Relaxed surfaces of BiSeO4 (C2/c)

Miller indices refer to the conventional cell with roughly a = 8.1 Å, b = 8.0 Å, c = 21.3 Å, beta = 93.4°. A slab's termination, or an adsorbate's site, needn't be the most stable one. Unless it was free, the lattice is the bulk crystal's, which may come from another functional.

A (001) slab (8 Bi, 32 O and 8 Se atoms), relaxed in r2SCAN+D3(BJ):
48
Lattice="5.7241 0 0 -0.0731 5.7236 0 0 0 37.8923" pbc="T T F"
O 3.812 4.524 7.426
Se 3.529 4.706 8.975
O 1.974 5.05 9.442
O 4.405 0.301 9.685
O 4.031 3.337 9.85
Bi 2.743 1.618 10.566
Se 0.336 4.535 11.418
O 1.492 3.381 11.949
O 1.061 0.267 12.168
O 3.81 1.194 12.349
O 4.848 4.1 12.564
Bi 5.597 1.879 13.582
Bi 3.091 5.181 13.607
O 2.007 1.223 14.737
O 4.828 0.207 14.788
O 3.905 3.12 15.114
O 1.333 3.622 15.314
Se 2.475 2.439 15.864
Bi 5.349 4.708 16.595
O 1.399 0.168 17.674
O 4.017 0.752 17.672
O 0.342 2.793 17.927
O 3.276 3.987 17.866
Se 2.79 5.504 18.334
Se 0.218 2.829 19.559
O 5.456 4.347 20.026
O 2.665 5.541 19.965
O 4.788 1.858 20.22
O 1.682 2.442 20.218
Bi 3.383 3.626 21.298
Se 0.606 0.17 22.028
O 1.674 4.711 22.579
O 4.827 5.214 22.778
O 3.976 2.403 23.104
O 1.073 1.387 23.156
Bi 3.208 0.731 24.31
Bi 5.641 3.152 24.285
O 3.884 4.234 25.329
O 4.994 1.416 25.544
O 2.02 2.343 25.724
O 1.516 4.952 25.943
Se 2.672 3.798 26.474
Bi 0.337 0.992 27.326
O 4.701 4.996 28.042
O 4.4 2.308 28.207
O 1.034 3.283 28.45
Se 5.203 3.628 28.917
O 4.919 3.809 30.467

A (001) slab (16 Bi, 64 O and 16 Se atoms), relaxed in r2SCAN+D3(BJ) with the first 50 atoms held:
96
Lattice="5.7241 0 0 -0.0731 5.7236 0 0 0 59.2317" pbc="T T F"
Se 2.783 5.519 18.357
Se 0.224 2.815 19.535
O 5.457 4.325 20.021
O 2.698 5.541 19.993
O 1.711 2.441 20.15
O 4.819 1.83 20.218
Bi 3.393 3.603 21.29
Se 0.641 0.154 21.998
O 1.674 4.667 22.549
O 4.844 5.227 22.767
O 1.136 1.385 23.09
O 4.004 2.421 23.124
Bi 3.355 0.684 24.281
Bi 0.002 3.086 24.281
O 5.083 1.356 25.438
O 4.011 4.198 25.472
O 2.154 2.232 25.795
O 1.562 4.779 26.013
Se 2.786 3.688 26.564
Bi 0.548 0.76 27.272
O 4.482 2.164 28.344
O 5.059 4.786 28.412
O 1.244 2.832 28.541
O 2.495 0.09 28.569
Se 5.452 3.305 29.027
Se 2.472 0.175 30.205
O 0.956 0.647 30.69
O 5.429 3.39 30.662
O 2.792 4.417 30.819
O 3.442 1.316 30.888
Bi 1.651 2.719 31.96
Se 5.065 5.516 32.668
O 0.565 4.425 33.218
O 0.046 1.248 33.436
O 2.84 2.124 33.793
O 3.84 5.005 33.76
Bi 2.198 0.393 34.951
Bi 4.569 2.795 34.951
O 3.92 1.058 36.108
O 1.064 2.095 36.141
O 3.007 3.976 36.465
O 0.452 4.536 36.683
Se 1.559 3.326 37.233
Bi 4.457 5.601 37.942
O 3.104 1.65 39.014
O 0.489 1.039 39.082
O 5.152 3.663 39.239
O 2.394 4.879 39.211
Se 1.975 0.665 39.696
Se 5.067 3.685 40.875
O 3.796 4.552 7.438
Se 3.508 4.728 8.988
O 1.952 5.07 9.452
O 4.383 0.321 9.704
O 4.009 3.357 9.86
Bi 2.72 1.64 10.58
Se 0.315 4.555 11.431
O 1.471 3.401 11.961
O 1.039 0.286 12.181
O 3.787 1.219 12.364
O 4.827 4.119 12.576
Bi 5.573 1.902 13.596
Bi 3.068 5.202 13.619
O 4.805 0.227 14.798
O 1.986 1.24 14.758
O 3.891 3.138 15.128
O 1.323 3.647 15.322
Se 2.458 2.461 15.878
Bi 5.331 4.73 16.604
O 1.377 0.175 17.732
O 3.994 0.774 17.679
O 0.312 2.791 17.9
O 3.271 4.007 17.87
O 1.888 0.688 41.331
O 4.58 5.196 41.362
O 0.822 3.305 41.5
O 3.93 2.706 41.552
Bi 2.52 4.473 42.628
Se 5.466 1.019 43.353
O 0.804 5.556 43.91
O 4.032 0.342 44.104
O 3.119 3.253 44.434
O 0.213 2.239 44.474
Bi 2.351 1.578 45.636
Bi 4.783 4.001 45.613
O 3.024 5.085 46.656
O 4.137 2.261 46.868
O 1.16 3.194 47.051
O 0.728 0.079 47.27
Se 1.811 4.648 47.801
Bi 5.203 1.84 48.652
O 3.915 0.123 49.372
O 3.541 3.159 49.528
O 0.174 4.133 49.78
Se 4.342 4.476 50.244
O 4.054 4.651 51.794
